Relaxed structures from a DFT study of a vacancy of Se beside a vacancy of Se in the same plane in free-standing monolayer 1T-ZrSe2

They can include metastable forms and reference structures, such as a clean host or a free molecule. Learned potentials proposed many of the starting structures, and made any amorphous part.

A slab (Se70Zr36, charge +2), relaxed in r2SCAN+rVV10:
106
Lattice="22.7573 0 0 -11.3786 19.7084 0 0 0 19" pbc="T T F"
Se 20.854 0.757 7.536
Se 18.666 4.547 7.537
Se 16.998 1.058 7.845
Se 16.848 7.83 7.906
Se 11.41 17.249 7.905
Se 13.212 1.112 8.022
Se 15.01 4.462 7.956
Se 7.573 17.342 7.957
Se 3.774 17.458 8.024
Se 9.462 1.134 8.135
Se 5.702 1.164 8.148
Se -3.796 10.951 8.107
Se -5.709 14.224 8.148
Se -1.888 14.225 8.105
Se 1.917 14.2 8.137
Se -7.585 17.516 8.104
Se -3.797 17.532 8.105
Se -0.016 17.51 8.08
Se 1.837 1.293 8.197
Se 7.606 4.446 8.236
Se 11.323 4.442 8.153
Se 3.915 4.499 8.204
Se -1.757 7.514 8.202
Se 2.058 7.712 8.205
Se 13.199 7.724 8.179
Se 0.064 10.928 8.153
Se 3.857 10.936 8.238
Se 15.119 10.973 8.178
Se 9.494 14.143 8.179
Se 5.714 14.158 8.153
Se 13.267 14.18 8.176
Se 5.757 7.706 8.31
Se 9.481 7.701 8.273
Se 7.614 10.934 8.275
Se 11.363 10.943 8.262
Zr 20.344 2.988 8.597
Se -0.286 4.214 9.151
Zr 18.663 6.731 9.212
Zr 11.369 19.372 9.21
Zr 16.873 3.284 9.343
Zr 7.486 19.545 9.343
Zr 3.736 19.678 9.5
Zr 13.21 3.268 9.625
Zr -1.905 9.875 9.629
Zr 1.869 16.419 9.645
Zr 5.64 16.378 9.625
Zr -7.57 19.694 9.625
Zr -0.018 19.689 9.644
Zr 2.246 3.423 9.727
Zr 15.034 6.588 9.668
Zr 0.295 6.803 9.73
Zr -5.734 9.947 9.722
Zr -3.776 13.163 9.673
Zr -0.01 13.158 9.689
Zr -9.425 16.342 9.719
Zr 9.43 16.301 9.668
Zr -5.661 16.429 9.671
Zr -1.892 16.427 9.676
Zr -3.781 19.692 9.686
Zr 5.852 3.282 9.807
Zr 9.523 3.277 9.755
Zr 11.354 6.586 9.82
Zr 13.258 9.874 9.826
Zr 1.974 9.997 9.81
Zr -7.58 13.144 9.76
Zr 7.587 13.112 9.821
Zr 11.386 13.117 9.827
Zr 3.805 13.179 9.756
Zr 7.66 6.601 9.895
Zr 3.981 6.677 9.947
Zr 5.753 9.903 9.896
Zr 9.509 9.871 9.893
Se 19.145 2.296 10.685
Se 17.2 5.437 10.941
Se 9.516 18.75 10.94
Se 15.258 2.192 11.073
Se -3.814 8.594 11.07
Se -9.637 18.681 11.069
Se 5.736 18.688 11.074
Se -1.903 11.996 11.238
Se 0 15.34 11.249
Se -5.734 18.632 11.235
Se -1.887 18.609 11.25
Se 1.94 18.639 11.17
Se 7.626 2.139 11.347
Se 3.798 2.169 11.321
Se 11.427 2.154 11.264
Se 13.335 5.419 11.283
Se 15.21 8.709 11.28
Se -0.015 8.774 11.323
Se -5.655 12.04 11.302
Se -3.791 15.331 11.252
Se -7.573 15.363 11.299
Se 3.786 15.389 11.264
Se 7.569 15.41 11.281
Se 11.355 15.389 11.279
Se 5.757 5.445 11.448
Se 9.535 5.428 11.397
Se 1.964 5.511 11.363
Se 11.415 8.744 11.42
Se 3.803 8.832 11.446
Se 1.873 12.103 11.35
Se 5.676 12.113 11.397
Se 9.487 12.083 11.421
Se 13.304 12.061 11.373
Se 7.612 8.774 11.464

A slab (Se70Zr36, charge +2), relaxed in r2SCAN+rVV10:
106
Lattice="22.7573 0 0 -11.3786 19.7084 0 0 0 19" pbc="T T F"
Se 0.004 4.378 7.459
Se 1.834 1.012 7.969
Se 20.926 1.011 7.962
Se 3.834 4.477 7.969
Se 18.923 4.476 7.963
Se -2 7.654 7.964
Se 2.003 7.652 7.963
Se 5.682 1.099 8.139
Se 17.072 1.097 8.138
Se 5.938 7.807 8.075
Se 16.825 7.806 8.055
Se 0 10.945 8.141
Se 11.38 17.233 8.071
Se 9.485 1.105 8.219
Se 13.272 1.105 8.211
Se 7.617 4.415 8.221
Se 15.142 4.409 8.21
Se -3.832 10.961 8.214
Se 3.841 10.96 8.22
Se -1.907 14.231 8.213
Se 1.907 14.233 8.224
Se -7.599 17.475 8.22
Se -3.801 17.511 8.219
Se 0.002 17.517 8.233
Se 3.799 17.509 8.221
Se 7.601 17.472 8.216
Se 11.377 4.417 8.278
Se 9.53 7.706 8.32
Se 13.226 7.707 8.322
Se 7.647 10.969 8.329
Se 15.111 10.971 8.322
Se -5.721 14.217 8.282
Se 5.725 14.213 8.277
Se 9.496 14.17 8.329
Se 13.264 14.172 8.32
Se 11.38 10.949 8.396
Zr -1.879 3.295 9.113
Zr 1.879 3.296 9.117
Zr 0 6.55 9.111
Zr 4.117 6.757 9.39
Zr 18.64 6.756 9.38
Zr 11.379 19.335 9.387
Zr 5.7 3.283 9.688
Zr 17.056 3.283 9.68
Zr -1.901 9.865 9.684
Zr 1.899 9.87 9.682
Zr -7.579 19.701 9.688
Zr 7.573 19.698 9.679
Zr 7.587 -0.001 9.756
Zr 15.167 0 9.754
Zr 9.49 3.264 9.797
Zr 13.262 3.262 9.792
Zr -0.003 13.143 9.757
Zr -3.779 13.161 9.796
Zr 3.779 13.163 9.799
Zr -5.667 16.428 9.799
Zr -1.892 16.43 9.8
Zr 1.883 16.431 9.8
Zr 5.661 16.424 9.796
Zr -0.004 19.7 9.799
Zr 7.709 6.571 9.866
Zr 11.382 6.569 9.919
Zr 15.052 6.563 9.85
Zr -5.744 9.961 9.853
Zr 5.748 9.962 9.865
Zr -7.583 13.138 9.92
Zr 7.59 13.137 9.926
Zr -9.421 16.317 9.864
Zr 9.417 16.321 9.861
Zr 9.507 9.867 9.982
Zr 13.257 9.865 9.976
Zr 11.38 13.112 9.981
Se -0.003 4.381 10.837
Se 3.472 2.375 11.025
Se 19.282 2.374 11.019
Se 0 8.39 11.02
Se 5.546 5.518 11.197
Se 17.203 5.517 11.185
Se -3.762 8.619 11.188
Se 3.756 8.621 11.192
Se -9.593 18.716 11.196
Se 9.583 18.714 11.188
Se 7.485 2.22 11.316
Se 15.27 2.222 11.311
Se -1.875 11.942 11.314
Se 1.867 11.943 11.319
Se -5.767 18.686 11.316
Se 5.762 18.69 11.316
Se 11.377 2.187 11.368
Se 9.457 5.431 11.446
Se 13.303 5.435 11.45
Se 7.54 8.737 11.438
Se 15.213 8.734 11.427
Se 5.634 12.045 11.449
Se -3.792 15.332 11.37
Se -0.003 15.299 11.356
Se 3.786 15.334 11.371
Se -7.563 15.373 11.448
Se 7.558 15.377 11.448
Se 11.374 15.38 11.436
Se -1.928 18.632 11.361
Se 1.921 18.632 11.353
Se 11.381 8.735 11.529
Se -5.642 12.039 11.452
Se 9.458 12.058 11.541
Se 13.296 12.054 11.528

A slab (Se70Zr36), relaxed in r2SCAN+rVV10:
106
Lattice="22.7573 0 0 -11.3786 19.7084 0 0 0 19" pbc="T T F"
Se 20.861 0.819 7.578
Se 18.726 4.517 7.578
Se 16.978 1.042 7.785
Se 13.206 1.098 7.937
Se 15.029 4.444 7.87
Se 16.892 7.805 7.861
Se 11.413 17.296 7.862
Se 7.571 17.362 7.87
Se 3.761 17.456 7.937
Se 9.447 1.118 8.043
Se 11.324 4.43 8.033
Se -1.89 14.215 8.037
Se 1.899 14.191 8.043
Se 5.706 14.16 8.033
Se -3.806 17.533 8.037
Se -0.028 17.502 7.992
Se 5.674 1.164 8.104
Se 7.593 4.43 8.123
Se 9.492 7.696 8.122
Se 13.223 7.718 8.058
Se -3.771 10.927 8.057
Se 0.053 10.901 8.103
Se 3.841 10.929 8.122
Se 7.619 10.941 8.122
Se 11.383 10.951 8.119
Se 15.15 10.97 8.082
Se -5.699 14.228 8.075
Se 9.503 14.161 8.058
Se 13.283 14.204 8.082
Se -7.594 17.548 8.058
Se 3.871 4.487 8.199
Se 2.029 7.678 8.198
Se 5.758 7.704 8.19
Se 1.796 1.351 8.254
Se -1.724 7.449 8.253
Zr 20.351 2.99 8.754
Zr 18.666 6.71 9.231
Zr 11.351 19.379 9.233
Zr 16.858 3.257 9.309
Zr 7.457 19.54 9.309
Zr 3.726 19.669 9.442
Zr 13.203 3.259 9.527
Zr 5.631 16.373 9.527
Zr 15.029 6.568 9.576
Zr -1.893 9.866 9.615
Zr -3.773 13.156 9.607
Zr 0.001 13.151 9.621
Zr 3.808 13.179 9.65
Zr 9.41 16.3 9.576
Zr -5.664 16.431 9.607
Zr -1.893 16.425 9.602
Zr 1.867 16.414 9.563
Zr -7.574 19.705 9.616
Zr -3.781 19.702 9.622
Zr -0.022 19.687 9.563
Zr 5.862 3.303 9.746
Zr 9.525 3.277 9.65
Se -0.382 4.158 9.719
Zr 11.355 6.578 9.679
Zr -5.735 9.937 9.662
Zr 9.511 9.87 9.735
Zr 13.256 9.866 9.699
Zr 1.999 9.994 9.745
Zr -7.583 13.14 9.668
Zr 7.582 13.113 9.679
Zr 11.38 13.116 9.699
Zr -9.433 16.342 9.662
Zr 2.256 3.443 9.821
Zr 7.672 6.605 9.758
Zr 0.317 6.801 9.82
Zr 5.764 9.91 9.758
Zr 4.008 6.693 9.874
Se 19.033 2.229 10.748
Se 17.151 5.424 10.921
Se 9.481 18.709 10.922
Se 15.211 2.169 11.02
Se 5.691 18.657 11.02
Se -3.829 8.603 11.058
Se 1.912 18.621 11.102
Se -9.635 18.659 11.059
Se 11.414 2.152 11.182
Se 13.31 5.416 11.183
Se 15.183 8.706 11.192
Se -5.669 12.042 11.23
Se -1.904 12.005 11.189
Se -7.578 15.346 11.23
Se -3.797 15.326 11.191
Se -0.007 15.333 11.178
Se 3.778 15.377 11.182
Se 7.552 15.387 11.183
Se 11.338 15.364 11.192
Se -5.726 18.625 11.19
Se -1.895 18.604 11.178
Se 7.642 2.143 11.274
Se 3.845 2.169 11.34
Se 9.543 5.437 11.277
Se 11.404 8.743 11.282
Se 0.009 8.814 11.34
Se 7.629 8.784 11.328
Se 1.884 12.115 11.273
Se 5.687 12.115 11.277
Se 9.482 12.073 11.282
Se 13.289 12.051 11.257
Se 5.81 5.468 11.37
Se 2.081 5.581 11.422
Se 3.847 8.866 11.369

A slab (Se70Zr36), relaxed in r2SCAN+rVV10:
106
Lattice="22.7573 0 0 -11.3786 19.7084 0 0 0 19" pbc="T T F"
Se 0.005 4.378 7.528
Se 1.837 1.023 7.998
Se 18.814 4.43 7.955
Se 3.826 4.468 7.999
Se -2.014 7.77 7.955
Se 20.933 1.134 8.096
Se 1.898 7.582 8.098
Se 16.941 7.738 8.093
Se 5.894 7.8 8.05
Se 11.364 17.274 8.053
Se 5.688 1.097 8.153
Se 9.487 1.094 8.224
Se 13.275 1.096 8.247
Se 17.072 1.089 8.178
Se 7.605 4.399 8.205
Se 15.135 4.402 8.212
Se 0.008 10.95 8.179
Se -3.83 10.97 8.212
Se 3.8 10.952 8.231
Se -1.897 14.234 8.248
Se 1.896 14.233 8.242
Se -7.594 17.491 8.205
Se -3.788 17.516 8.226
Se 3.793 17.52 8.243
Se 7.588 17.51 8.232
Se 11.384 4.401 8.258
Se 9.52 7.698 8.286
Se 13.255 7.69 8.273
Se 7.628 10.975 8.284
Se 11.374 10.952 8.334
Se 15.14 10.955 8.275
Se -5.706 14.219 8.257
Se 5.693 14.232 8.288
Se 9.481 14.186 8.282
Se 13.265 14.185 8.287
Se 0.003 17.516 8.259
Zr 1.809 3.334 9.168
Zr -1.915 3.508 9.296
Zr -0.205 6.474 9.3
Zr 4.069 6.746 9.386
Zr 11.363 19.383 9.385
Zr 18.85 6.636 9.455
Zr 3.786 0.015 9.696
Zr 18.998 0.049 9.717
Zr 5.672 3.286 9.698
Zr 17.065 3.314 9.704
Zr -1.924 9.842 9.704
Zr 1.871 9.8 9.716
Zr 7.586 0 9.773
Zr 15.193 0.011 9.803
Zr 9.492 3.267 9.783
Zr 13.279 3.27 9.812
Zr 7.692 6.561 9.821
Zr 15.143 6.574 9.819
Zr 17.052 9.877 9.817
Zr 5.725 9.953 9.831
Zr -3.777 13.143 9.813
Zr 0.001 13.114 9.804
Zr 3.764 13.144 9.811
Zr -9.421 16.337 9.823
Zr 9.415 16.342 9.833
Zr -5.668 16.424 9.783
Zr -1.879 16.415 9.819
Zr 1.898 16.423 9.836
Zr 5.671 16.447 9.811
Zr 0.017 19.699 9.819
Zr 11.407 6.57 9.865
Zr 9.5 9.863 9.917
Zr 13.27 9.857 9.898
Zr -7.573 13.113 9.866
Zr 7.573 13.145 9.879
Zr 11.38 13.119 9.918
Se 3.513 2.351 11.044
Se 0.118 4.311 10.982
Se 19.229 2.392 11.108
Se -0.043 8.431 11.109
Se 5.564 5.528 11.19
Se 17.199 5.52 11.249
Se -3.767 8.624 11.249
Se 3.776 8.622 11.218
Se -9.591 18.696 11.189
Se 9.595 18.698 11.221
Se 7.499 2.227 11.317
Se 15.25 2.228 11.345
Se 1.88 11.934 11.339
Se -1.891 11.957 11.347
Se -5.764 18.672 11.318
Se 5.775 18.683 11.339
Se 11.372 2.197 11.372
Se 9.466 5.451 11.412
Se 13.313 5.459 11.401
Se 7.562 8.737 11.392
Se 15.213 8.736 11.398
Se -5.657 12.018 11.401
Se 5.659 12.033 11.44
Se -3.802 15.332 11.373
Se -0.002 15.303 11.39
Se 3.806 15.322 11.388
Se -7.573 15.355 11.41
Se 7.579 15.361 11.437
Se 11.387 15.361 11.394
Se -1.924 18.63 11.364
Se 1.918 18.629 11.392
Se 11.39 8.741 11.469
Se 9.473 12.049 11.467
Se 13.297 12.044 11.472

A slab (Se70Zr36, charge +1, net moment 1 μB), relaxed in r2SCAN+rVV10:
106
Lattice="22.7573 0 0 -11.3786 19.7084 0 0 0 19" pbc="T T F"
Se 20.865 0.801 7.57
Se 18.717 4.524 7.567
Se 16.991 1.044 7.796
Se 15.026 4.449 7.891
Se 16.886 7.808 7.878
Se 7.578 17.349 7.891
Se 11.416 17.282 7.879
Se 13.207 1.099 7.955
Se -0.027 17.502 8.012
Se 3.766 17.452 7.951
Se 9.448 1.121 8.066
Se 5.676 1.164 8.128
Se 11.323 4.433 8.062
Se 13.221 7.717 8.092
Se -3.776 10.929 8.074
Se 0.058 10.901 8.119
Se 15.144 10.965 8.111
Se -5.702 14.224 8.097
Se -1.889 14.215 8.058
Se 1.907 14.187 8.063
Se 5.711 14.153 8.064
Se 9.503 14.151 8.09
Se 13.279 14.194 8.117
Se -7.595 17.543 8.079
Se -3.807 17.533 8.056
Se 7.591 4.434 8.158
Se 3.875 4.488 8.22
Se -1.722 7.46 8.25
Se 2.035 7.68 8.218
Se 5.756 7.699 8.229
Se 9.49 7.694 8.171
Se 3.849 10.923 8.156
Se 7.621 10.932 8.167
Se 11.379 10.944 8.163
Se 1.803 1.346 8.261
Zr 20.354 2.989 8.715
Zr 18.673 6.713 9.23
Zr 11.353 19.374 9.234
Zr 16.865 3.262 9.313
Zr 7.468 19.536 9.313
Zr 3.731 19.67 9.448
Zr 13.206 3.261 9.545
Zr 5.636 16.373 9.546
Zr 15.037 6.573 9.602
Zr -1.893 9.869 9.62
Zr -3.772 13.159 9.624
Zr 0.002 13.155 9.637
Zr 9.417 16.294 9.603
Zr -5.662 16.431 9.626
Zr -1.892 16.428 9.619
Zr 1.87 16.414 9.577
Zr -7.577 19.702 9.631
Zr -3.783 19.702 9.641
Zr -0.021 19.689 9.579
Zr 9.525 3.278 9.677
Se -0.376 4.167 9.652
Zr 11.357 6.579 9.717
Zr -5.731 9.936 9.681
Zr 13.26 9.866 9.739
Zr -7.582 13.139 9.695
Zr 7.583 13.11 9.715
Zr 11.383 13.113 9.738
Zr 3.81 13.178 9.676
Zr -9.43 16.341 9.685
Zr 5.859 3.299 9.772
Zr 2.252 3.441 9.827
Zr 7.668 6.604 9.8
Zr 0.309 6.803 9.821
Zr 5.763 9.91 9.799
Zr 9.514 9.869 9.782
Zr 1.995 9.996 9.767
Zr 3.999 6.693 9.908
Se 19.056 2.241 10.726
Se 17.167 5.426 10.926
Se 9.487 18.72 10.93
Se 15.224 2.176 11.026
Se 5.701 18.666 11.025
Se -3.823 8.6 11.065
Se 1.922 18.629 11.112
Se -9.635 18.663 11.067
Se 11.421 2.155 11.197
Se 13.319 5.416 11.203
Se 15.195 8.706 11.219
Se -5.661 12.043 11.245
Se -1.902 12.006 11.202
Se -3.792 15.33 11.205
Se -0.004 15.34 11.192
Se 3.781 15.385 11.197
Se 7.553 15.394 11.206
Se 11.344 15.371 11.219
Se -5.726 18.629 11.207
Se -1.89 18.609 11.19
Se 7.641 2.143 11.297
Se 9.545 5.437 11.31
Se 11.41 8.743 11.323
Se 0.004 8.813 11.347
Se 1.882 12.119 11.29
Se 5.686 12.12 11.312
Se 9.483 12.078 11.318
Se 13.296 12.056 11.292
Se -7.573 15.351 11.252
Se 3.84 2.17 11.351
Se 5.802 5.466 11.396
Se 2.058 5.574 11.433
Se 7.627 8.785 11.369
Se 3.836 8.866 11.399

A slab (Se70Zr36, charge +1, net moment 1 μB), relaxed in r2SCAN+rVV10:
106
Lattice="22.7573 0 0 -11.3786 19.7084 0 0 0 19" pbc="T T F"
Se 0.022 4.364 7.511
Se 18.871 4.441 7.939
Se -2.001 7.717 7.93
Se 1.839 1.016 7.996
Se 3.831 4.468 7.994
Se 5.687 1.097 8.138
Se 20.945 1.104 8.059
Se 1.927 7.587 8.057
Se 5.908 7.796 8.059
Se 16.88 7.772 8.056
Se 0.008 10.937 8.144
Se 11.372 17.262 8.059
Se 9.489 1.1 8.204
Se 13.281 1.101 8.211
Se 17.086 1.094 8.151
Se 7.613 4.406 8.205
Se 15.143 4.406 8.197
Se 3.814 10.943 8.216
Se -3.835 10.963 8.194
Se -5.711 14.217 8.25
Se -1.9 14.23 8.207
Se 1.904 14.229 8.209
Se -7.595 17.483 8.202
Se -3.794 17.514 8.202
Se 0.005 17.517 8.22
Se 3.803 17.516 8.212
Se 7.603 17.504 8.221
Se 11.384 4.407 8.253
Se 9.524 7.698 8.289
Se 13.245 7.695 8.282
Se 11.378 10.949 8.348
Se 7.634 10.966 8.292
Se 15.129 10.959 8.28
Se 5.711 14.222 8.266
Se 9.49 14.183 8.293
Se 13.265 14.181 8.287
Zr 1.85 3.312 9.165
Zr -1.891 3.429 9.243
Zr -0.128 6.493 9.236
Zr 4.09 6.749 9.397
Zr 18.742 6.699 9.374
Zr 11.373 19.36 9.397
Zr 3.795 0.003 9.691
Zr 18.983 0.028 9.704
Zr 5.69 3.282 9.691
Zr 17.061 3.301 9.68
Zr 1.881 9.827 9.699
Zr -1.915 9.854 9.671
Zr 7.588 0 9.75
Zr 15.182 0.005 9.761
Zr 9.492 3.266 9.777
Zr 13.269 3.267 9.783
Zr 7.701 6.565 9.836
Zr 15.095 6.568 9.823
Zr -5.727 9.923 9.824
Zr 5.739 9.955 9.838
Zr -0.001 13.129 9.756
Zr 3.774 13.149 9.783
Zr -3.78 13.154 9.781
Zr -9.421 16.326 9.833
Zr 9.419 16.328 9.841
Zr -5.668 16.426 9.772
Zr -1.886 16.424 9.782
Zr 1.893 16.426 9.791
Zr 5.672 16.435 9.788
Zr 0.006 19.7 9.784
Zr 11.392 6.573 9.875
Zr 9.503 9.865 9.933
Zr 13.262 9.862 9.917
Zr 7.585 13.138 9.885
Zr 11.38 13.114 9.933
Zr 15.175 13.126 9.873
Se 0.096 4.327 10.942
Se 3.517 2.349 11.044
Se 19.24 2.39 11.076
Se -0.039 8.422 11.068
Se 5.562 5.521 11.193
Se 17.208 5.524 11.195
Se -3.765 8.616 11.192
Se 3.765 8.626 11.207
Se -9.584 18.699 11.193
Se 9.587 18.702 11.21
Se 7.502 2.217 11.308
Se 15.259 2.224 11.31
Se 1.871 11.944 11.311
Se -1.883 11.952 11.306
Se -0.001 15.3 11.345
Se -1.919 18.627 11.34
Se 1.921 18.628 11.348
Se -5.755 18.672 11.306
Se 5.765 18.684 11.316
Se 11.378 2.189 11.354
Se 9.466 5.443 11.419
Se 13.308 5.447 11.409
Se 7.553 8.74 11.405
Se 15.212 8.737 11.399
Se -5.65 12.033 11.408
Se 5.644 12.042 11.428
Se -3.793 15.331 11.35
Se 3.793 15.327 11.357
Se -7.566 15.361 11.416
Se 7.565 15.366 11.431
Se 11.381 15.366 11.406
Se 11.384 8.74 11.485
Se 13.296 12.049 11.483
Se 9.465 12.054 11.489

A slab (Se70Zr36, charge -1, net moment 1 μB), relaxed in r2SCAN+rVV10:
106
Lattice="22.7573 0 0 -11.3786 19.7084 0 0 0 19" pbc="T T F"
Se 20.86 0.819 7.587
Se 18.729 4.51 7.587
Se 16.978 1.038 7.789
Se 13.205 1.09 7.935
Se 15.028 4.434 7.869
Se 16.892 7.796 7.852
Se 11.409 17.293 7.852
Se 7.566 17.36 7.869
Se 3.758 17.453 7.935
Se 9.446 1.11 8.032
Se 11.323 4.418 8.015
Se 13.222 7.708 8.032
Se -3.771 10.924 8.047
Se -1.894 14.211 8.032
Se 1.896 14.188 8.033
Se 5.698 14.16 8.016
Se 9.497 14.159 8.032
Se -7.592 17.543 8.047
Se -3.807 17.525 8.032
Se -0.03 17.497 7.991
Se 5.672 1.154 8.095
Se 7.59 4.422 8.106
Se 9.488 7.687 8.095
Se 0.046 10.898 8.095
Se 3.836 10.925 8.106
Se 7.613 10.936 8.095
Se 11.379 10.944 8.09
Se 15.147 10.965 8.057
Se -5.698 14.224 8.061
Se 13.281 14.198 8.057
Se 1.794 1.343 8.247
Se 3.87 4.478 8.182
Se -1.729 7.445 8.246
Se 2.025 7.674 8.182
Se 5.754 7.697 8.164
Zr 20.347 2.983 8.772
Zr 18.662 6.716 9.238
Zr 11.359 19.367 9.239
Zr 16.855 3.254 9.32
Zr 7.457 19.532 9.32
Zr 3.727 19.665 9.446
Zr 13.201 3.259 9.523
Zr 5.634 16.365 9.524
Zr 9.524 3.274 9.639
Zr 15.024 6.571 9.567
Zr -1.897 9.866 9.612
Zr 17.014 9.938 9.642
Zr -3.778 13.153 9.603
Zr 0.002 13.15 9.616
Zr 3.809 13.174 9.639
Zr 9.414 16.288 9.567
Zr 13.325 16.328 9.642
Zr -5.666 16.423 9.603
Zr -1.893 16.421 9.599
Zr 1.869 16.411 9.561
Zr -7.572 19.695 9.612
Zr -3.778 19.698 9.615
Zr -0.021 19.684 9.561
Zr 5.862 3.296 9.731
Se -0.381 4.155 9.722
Zr 7.672 6.6 9.734
Zr 11.352 6.575 9.657
Zr 5.763 9.907 9.734
Zr 9.51 9.865 9.705
Zr 13.251 9.862 9.674
Zr 1.997 9.991 9.731
Zr 7.581 13.106 9.658
Zr 11.378 13.107 9.674
Zr 15.17 13.133 9.652
Zr 2.257 3.438 9.81
Zr 0.317 6.798 9.81
Zr 4.009 6.69 9.854
Se 19.025 2.22 10.763
Se 17.146 5.427 10.924
Se 9.484 18.698 10.925
Se 15.206 2.166 11.027
Se 5.69 18.648 11.027
Se -3.83 8.609 11.058
Se -9.626 18.649 11.059
Se 1.911 18.618 11.108
Se 11.413 2.152 11.177
Se 13.307 5.418 11.173
Se 15.181 8.712 11.178
Se -5.669 12.039 11.222
Se -1.903 12.003 11.188
Se 13.289 12.047 11.241
Se -7.576 15.341 11.222
Se -3.796 15.322 11.188
Se -0.006 15.33 11.177
Se 3.781 15.371 11.177
Se 7.557 15.377 11.174
Se 11.347 15.353 11.178
Se -5.724 18.621 11.188
Se -1.895 18.601 11.177
Se 7.643 2.142 11.266
Se 3.848 2.169 11.332
Se 9.544 5.438 11.264
Se 11.404 8.744 11.26
Se 0.013 8.811 11.332
Se 7.633 8.782 11.303
Se 1.887 12.11 11.266
Se 5.692 12.108 11.265
Se 9.486 12.066 11.26
Se 5.814 5.467 11.353
Se 2.086 5.579 11.413
Se 3.853 8.864 11.353

A slab (Se70Zr36, charge -2), relaxed in r2SCAN+rVV10:
106
Lattice="22.7573 0 0 -11.3786 19.7084 0 0 0 19" pbc="T T F"
Se 20.859 0.822 7.593
Se 18.732 4.506 7.594
Se 16.976 1.036 7.79
Se 16.891 7.793 7.846
Se 11.406 17.292 7.845
Se 13.201 1.086 7.936
Se 15.025 4.429 7.868
Se 7.56 17.358 7.867
Se 3.753 17.45 7.936
Se 9.445 1.105 8.026
Se 11.321 4.41 8.005
Se 13.219 7.703 8.012
Se -3.774 10.925 8.04
Se 15.144 10.963 8.041
Se -1.898 14.211 8.032
Se 1.892 14.187 8.026
Se 5.692 14.16 8.004
Se 9.493 14.157 8.012
Se 13.279 14.194 8.041
Se -7.592 17.538 8.04
Se -3.808 17.52 8.032
Se -0.033 17.494 7.995
Se 5.671 1.147 8.089
Se 7.587 4.418 8.096
Se 5.749 7.693 8.143
Se 9.485 7.683 8.076
Se 0.04 10.898 8.089
Se 3.832 10.922 8.095
Se 7.608 10.933 8.076
Se 11.375 10.941 8.071
Se -5.7 14.222 8.052
Se 1.792 1.338 8.237
Se 3.869 4.474 8.168
Se -1.734 7.444 8.237
Se 2.021 7.674 8.168
Zr 20.344 2.981 8.788
Zr 18.66 6.722 9.245
Zr 11.363 19.359 9.244
Zr 16.852 3.254 9.326
Zr 7.455 19.527 9.325
Zr 13.198 3.261 9.524
Zr 5.636 16.36 9.523
Zr 3.725 19.664 9.45
Zr 9.521 3.274 9.633
Zr 11.349 6.574 9.645
Zr 15.021 6.575 9.559
Zr -1.901 9.869 9.609
Zr 17.008 9.941 9.629
Zr 7.58 13.102 9.644
Zr 15.167 13.13 9.644
Zr -3.782 13.152 9.604
Zr 0.003 13.15 9.615
Zr 3.808 13.169 9.633
Zr 9.417 16.281 9.558
Zr 13.326 16.319 9.629
Zr -5.667 16.418 9.604
Zr -1.894 16.419 9.603
Zr 1.87 16.408 9.565
Zr -7.569 19.688 9.609
Zr -3.776 19.697 9.615
Zr -0.022 19.684 9.565
Zr 5.859 3.293 9.721
Se -0.385 4.152 9.741
Zr 7.671 6.597 9.718
Zr 5.761 9.905 9.718
Zr 9.507 9.863 9.685
Zr 13.248 9.861 9.658
Zr 1.994 9.988 9.721
Zr 11.376 13.103 9.658
Zr 2.256 3.435 9.798
Zr 4.008 6.688 9.842
Zr 0.315 6.797 9.798
Se 19.017 2.214 10.773
Se 17.143 5.43 10.928
Se 9.486 18.692 10.927
Se 15.201 2.167 11.032
Se 5.689 18.642 11.032
Se -3.83 8.616 11.061
Se -9.621 18.644 11.06
Se 1.912 18.616 11.117
Se 11.413 2.154 11.176
Se 13.305 5.422 11.168
Se 11.403 8.746 11.247
Se 15.179 8.718 11.169
Se -5.67 12.037 11.22
Se -1.903 12.001 11.191
Se 13.287 12.045 11.233
Se 9.487 12.063 11.246
Se -7.577 15.34 11.22
Se -3.797 15.32 11.192
Se -0.005 15.328 11.181
Se 11.352 15.347 11.168
Se 3.784 15.367 11.175
Se 7.561 15.372 11.168
Se -5.725 18.621 11.192
Se -1.894 18.601 11.181
Se 7.641 2.144 11.265
Se 3.848 2.171 11.326
Se 9.543 5.441 11.26
Se 5.817 5.468 11.342
Se 0.017 8.808 11.325
Se 7.636 8.782 11.287
Se 3.856 8.865 11.342
Se 1.89 12.106 11.264
Se 5.695 12.105 11.259
Se 2.086 5.578 11.407
